Relaxed crystal structures

NaAl(SO4)2 (P-3), relaxed in r2SCAN:
{"group": "P-3", "cell": {"a": 4.695, "c": 7.332}, "sites": [["Na", "1a", 0, 0, 0], ["Al", "1b", 0, 0, 0.5], ["S", "2d", "1/3", "2/3", 0.2771], ["O", "2d", "1/3", "2/3", 0.08], ["O", "6g", 0.0645, 0.3473, 0.3461]]}

KNaAl2O4 (I-4), relaxed in r2SCAN:
{"group": "I-4", "cell": {"a": 5.288, "c": 7.641}, "sites": [["K", "2b", 0, 0, 0.5], ["Na", "2d", 0, 0.5, 0.75], ["Al", "2a", 0, 0, 0], ["Al", "2c", 0, 0.5, 0.25], ["O", "8g", 0.1259, 0.2426, 0.1312]]}

KAl(SO4)2 (R-3), relaxed in r2SCAN:
{"group": "R-3", "cell": {"a": 4.705, "c": 23.911}, "sites": [["K", "3b", 0, 0, 0.5], ["Al", "3a", 0, 0, 0], ["S", "6c", 0, 0, 0.2659], ["O", "6c", 0, 0, 0.2052], ["O", "18f", 0.0614, 0.3499, 0.9535]]}

BaAl2O(BO3)2 (R32), relaxed in PBEsol:
{"group": "R32", "cell": {"a": 5.011, "c": 24.545}, "sites": [["Ba", "3a", 0, 0, 0], ["Al", "6c", 0, 0, 0.4314], ["B", "6c", 0, 0, 0.2635], ["O", "3b", 0, 0, 0.5], ["O", "18f", 0.4444, 0.417, 0.067]]}

NaAlSiO4 (I-4), relaxed in PBEsol:
{"group": "I-4", "cell": {"a": 4.952, "c": 7.612}, "sites": [["Na", "2b", 0, 0, 0.5], ["Si", "2a", 0, 0, 0], ["Al", "2c", 0, 0.5, 0.25], ["O", "8g", 0.1315, 0.2404, 0.12]]}

NaAl(SO4)2 (R-3), relaxed in r2SCAN:
{"group": "R-3", "cell": {"a": 4.651, "c": 22.317}, "sites": [["Na", "3a", 0, 0, 0], ["Al", "3b", 0, 0, 0.5], ["S", "6c", 0, 0, 0.2395], ["O", "6c", 0, 0, 0.3043], ["O", "18f", 0.0161, 0.3873, 0.8835]]}

NaAl(SO4)2 (P1), no spin, relaxed in r2SCAN:
{"group": "P1", "cell": {"a": 4.654, "b": 4.653, "c": 7.955, "alpha": 73.42, "beta": 106.53, "gamma": 119.86}, "sites": [["Na", "1a", 0.59, 0.59, 0.47], ["Al", "1a", 0.0317, 0.0292, -0.0303], ["S", "1a", 0.7676, 0.2923, 0.1858], ["S", "1a", 0.2945, 0.7665, 0.7536], ["O", "1a", 0.8261, 0.227, 0.3786], ["O", "1a", 0.2265, 0.8269, 0.5608], ["O", "1a", 1.0248, 0.6311, 0.1194], ["O", "1a", 0.0394, 0.428, 0.8222], ["O", "1a", 0.4296, 0.277, 0.1169], ["O", "1a", 0.6348, 0.785, 0.8183], ["O", "1a", 0.7859, 0.0348, 0.1195], ["O", "1a", 0.279, 1.0229, 0.8218]]}

NaAl(SO4)2 (P-4), relaxed in r2SCAN:
{"group": "P-4", "cell": {"a": 4.517, "c": 8.39}, "sites": [["Al", "1a", 0, 0, 0], ["Na", "1b", 0, 0, 0.5], ["S", "2g", 0, 0.5, 0.225], ["O", "4h", 0.1607, 0.2876, 0.1128], ["O", "4h", 0.212, 0.6671, 0.3167]]}
